Relaxed crystal structures

Ag2CdZn3Ga2S8 (P1), relaxed in r2SCAN:
{"group": "P1", "cell": {"a": 6.423, "b": 6.685, "c": 7.916, "alpha": 90.13, "beta": 90.03, "gamma": 89.85}, "sites": [["Ag", "1a", 0, 0, 0], ["Ag", "1a", 0.488, 0.321, 0.5147], ["Cd", "1a", 0.9903, 0.5001, 0.2603], ["Zn", "1a", 0.4891, 0.841, 0.2553], ["Zn", "1a", 0.4869, 0.8332, 0.7581], ["Zn", "1a", 0.9889, 0.4995, 0.7576], ["Ga", "1a", 0.49, 0.3445, 1.0029], ["Ga", "1a", 0.9856, 0.9879, 0.5138], ["S", "1a", 0.3429, 0.9653, 0.5083], ["S", "1a", 0.3534, 0.507, 0.7747], ["S", "1a", 0.3846, 0.5049, 0.2426], ["S", "1a", 0.3913, 0.0131, 0.0055], ["S", "1a", 0.8443, 0.3525, 0.9934], ["S", "1a", 0.8525, 0.8547, 0.2728], ["S", "1a", 0.853, 0.8231, 0.7413], ["S", "1a", 0.8838, 0.3139, 0.5237]]}

Ag3InGa2Se6 (I-4), relaxed in r2SCAN:
{"group": "I-4", "cell": {"a": 6.053, "c": 33.951}, "sites": [["Ag", "2a", 0, 0, 0], ["Ag", "2c", 0, 0.5, 0.25], ["Ag", "4e", 0, 0, 0.3361], ["Ag", "4f", 0, 0.5, 0.5801], ["In", "4e", 0, 0, 0.1659], ["Ga", "2b", 0, 0, 0.5], ["Ga", "2d", 0, 0.5, 0.75], ["Ga", "4f", 0, 0.5, 0.0803], ["Se", "8g", 0.2182, 0.251, 0.46], ["Se", "8g", 0.228, 0.261, 0.1205], ["Se", "8g", 0.2327, 0.2661, 0.7904]]}

Ag2InGaTe2Se2 (C2), relaxed in r2SCAN:
{"group": "C2", "cell": {"a": 8.877, "b": 11.927, "c": 6.197, "beta": 134.35}, "sites": [["Ag", "2a", 0, 0, 0], ["Ag", "2b", 0, 0.776, 0.5], ["In", "2a", 0, 0.5102, 0], ["Ga", "2b", 0, 0.2732, 0.5], ["Te", "4c", 0.2356, 0.1461, 0.4887], ["Se", "4c", 0.2251, 0.385, 0.9619]]}

AgGaS2 (Pna21), relaxed in r2SCAN:
{"group": "Pna2_1", "cell": {"a": 6.633, "b": 8.043, "c": 6.48}, "sites": [["Ag", "4a", 0.4143, 0.1265, 0.5], ["Ga", "4a", 0.0692, 0.1262, -0.008], ["S", "4a", 0.4001, 0.1402, 0.8901], ["S", "4a", 0.0589, 0.1082, 0.3454]]}

AgCd2GaS4 (I-42m), relaxed in r2SCAN:
{"group": "I-42m", "cell": {"a": 5.823, "c": 11.045}, "sites": [["Ag", "2a", 0, 0, 0], ["Cd", "4d", 0, 0.5, 0.25], ["Ga", "2b", 0, 0, 0.5], ["S", "8i", 0.2294, 0.2294, 0.3833]]}
